Relaxed structures: Al0.5625Ga0.4375As0.8125P0.1875/Al0.1875Ga0.8125As on GaAs(001)

Each layer is strained to the substrate's lattice, and an alloy is one quasirandom cell.

A superlattice of the two layers (Al19As43Ga29P5), relaxed in r2SCAN:
96
Lattice="7.9917 0 0 0 7.9917 0 0 0 33.7376" pbc="T T T"
Al 4.04 0.002 0.725
Al 7.947 0.012 0.736
Al 0.003 3.982 0.699
Ga 3.995 3.994 0.689
As 2.005 0.01 2.097
P 5.986 0.009 2.1
As 2.003 3.985 2.12
As 5.99 3.988 2.1
Al 2.047 1.986 3.538
Ga 5.951 1.96 3.492
Al 2.002 6.004 3.502
Al 5.989 6.035 3.455
P 4.013 1.977 4.889
As 7.98 1.978 4.884
As 4.011 6.011 4.889
As 7.976 6.014 4.884
Ga 4.007 3.949 6.235
Al 4.042 0.042 6.287
Al 7.945 0.003 6.324
Ga 7.984 3.992 6.268
As 2.007 0.006 7.663
P 5.985 0.008 7.669
As 2.007 3.992 7.669
As 5.987 3.99 7.668
Ga 5.993 1.956 9.04
Ga 5.985 6.038 9.033
Ga 1.997 1.991 9.085
Al 2.002 6.006 9.079
As 4.011 1.979 10.477
As 7.974 1.982 10.478
As 4.009 6.014 10.477
As 7.975 6.01 10.479
Al 4.041 0.001 11.919
Al 7.945 0.008 11.923
Ga 4.012 3.995 11.859
Al 7.978 3.988 11.868
As 2.003 0.009 13.285
P 5.987 0.009 13.293
As 2.004 3.987 13.269
As 5.989 3.989 13.293
Al 5.99 6.037 14.646
Al 2.047 2 14.708
Ga 5.946 1.958 14.687
Al 2 5.991 14.672
P 4.002 1.99 16.069
As 7.989 1.99 16.065
As 4.002 6.001 16.067
As 7.984 6.002 16.067
Ga 4.008 3.953 17.436
Ga 3.996 0.044 17.452
Al 7.991 0.003 17.485
Ga 7.981 3.992 17.47
As 2.006 0.011 18.878
As 5.985 0.01 18.881
As 2.009 3.985 18.86
As 5.984 3.986 18.88
Ga 2.002 2.002 20.297
Ga 5.99 1.998 20.304
Ga 2.011 5.991 20.276
Ga 5.98 5.994 20.283
As 0.002 1.999 21.713
As 3.994 2 21.719
As 0.001 5.992 21.69
As 3.994 5.991 21.713
Al 0 4.001 23.114
Ga 3.995 3.997 23.133
Al 0.001 7.987 23.113
Ga 3.995 7.99 23.131
As 1.993 3.997 24.537
As 5.998 3.997 24.537
As 1.993 7.99 24.538
As 5.999 7.99 24.537
Ga 2 1.999 25.954
Ga 5.992 2 25.955
Ga 2 5.992 25.956
Ga 5.991 5.991 25.957
As 0.001 1.996 27.371
As 3.995 1.999 27.374
As 0.001 5.995 27.371
As 3.995 5.992 27.373
Al 0 -0.001 28.785
Ga 0.004 3.996 28.784
Ga 3.992 3.997 28.792
Ga 3.996 7.99 28.789
As 1.996 3.997 30.215
As 5.996 3.997 30.196
As 1.995 7.99 30.199
As 5.996 7.989 30.198
Ga 2 1.989 31.623
Ga 5.992 2 31.609
Ga 1.995 6.002 31.63
Ga 5.996 5.991 31.617
As 4.003 1.988 33.031
As 7.985 1.987 33.032
As 4.003 6.003 33.035
As 7.983 6.002 33.054
